Relaxed crystal structures

Pt2RhTe4 (P-3m1), relaxed in r2SCAN+rVV10:
{"group": "P-3m1", "cell": {"a": 4.067, "c": 10.925}, "sites": [["Rh", "1a", 0, 0, 0], ["Pt", "2c", 0, 0, 0.2668], ["Te", "2d", "1/3", "2/3", 0.1277], ["Te", "2d", "1/3", "2/3", 0.6136]]}

Pt3RhTe5 (P-3m1), relaxed in r2SCAN+rVV10:
{"group": "P-3m1", "cell": {"a": 3.956, "c": 30.932}, "sites": [["Te", "2d", "1/3", "2/3", 0.0455], ["Pt", "2c", 0, 0, 0.0855], ["Pt", "2d", "2/3", "1/3", 0.1332], ["Te", "2d", "1/3", "2/3", 0.1737], ["Te", "2c", 0, 0, 0.261], ["Rh", "2d", "2/3", "1/3", 0.3045], ["Te", "2d", "1/3", "2/3", 0.348], ["Te", "2c", 0, 0, 0.4359], ["Pt", "2d", "2/3", "1/3", 0.4763]]}

Pt3RhTe6 (R3m), relaxed in r2SCAN+rVV10:
{"group": "R3m", "cell": {"a": 3.983, "c": 51.987}, "sites": [["Rh", "3a", 0, 0, 0.0508], ["Pt", "3a", 0, 0, 0.9489], ["Pt", "3a", 0, 0, 0.1521], ["Pt", "3a", 0, 0, 0.8469], ["Te", "3a", 0, 0, 0.3589], ["Te", "3a", 0, 0, 0.6423], ["Te", "3a", 0, 0, 0.2555], ["Te", "3a", 0, 0, 0.7433], ["Te", "3a", 0, 0, 0.4617], ["Te", "3a", 0, 0, 0.5371]]}
